Relaxed point defects in ScZrAl6 (Fm-3m)

Each is one defect in a periodic cell, named by the atoms that it adds and removes. Nearby atoms may have rearranged, and its site needn't be the most stable one. Unless it was free, the lattice is the bulk crystal's, which may come from another functional.

One interstitial H atom (Al6HScZr), relaxed in r2SCAN with the lattice free:
9
Lattice="4.1093 0 -4.1093 -4.1093 -4.1093 0 0 4.1093 -4.1093" pbc="T T T"
H 2.106 2.104 -6.214
Al -2.003 -2.005 -4.196
Zr 0.052 0.049 -4.159
Al -2.003 -4.097 -2.104
Al -4.095 -2.005 -2.104
Al 0.089 -2.005 -2.104
Al -2.003 0.086 -2.104
Sc -4.058 -4.06 -0.05
Al -2.003 -2.005 -0.013
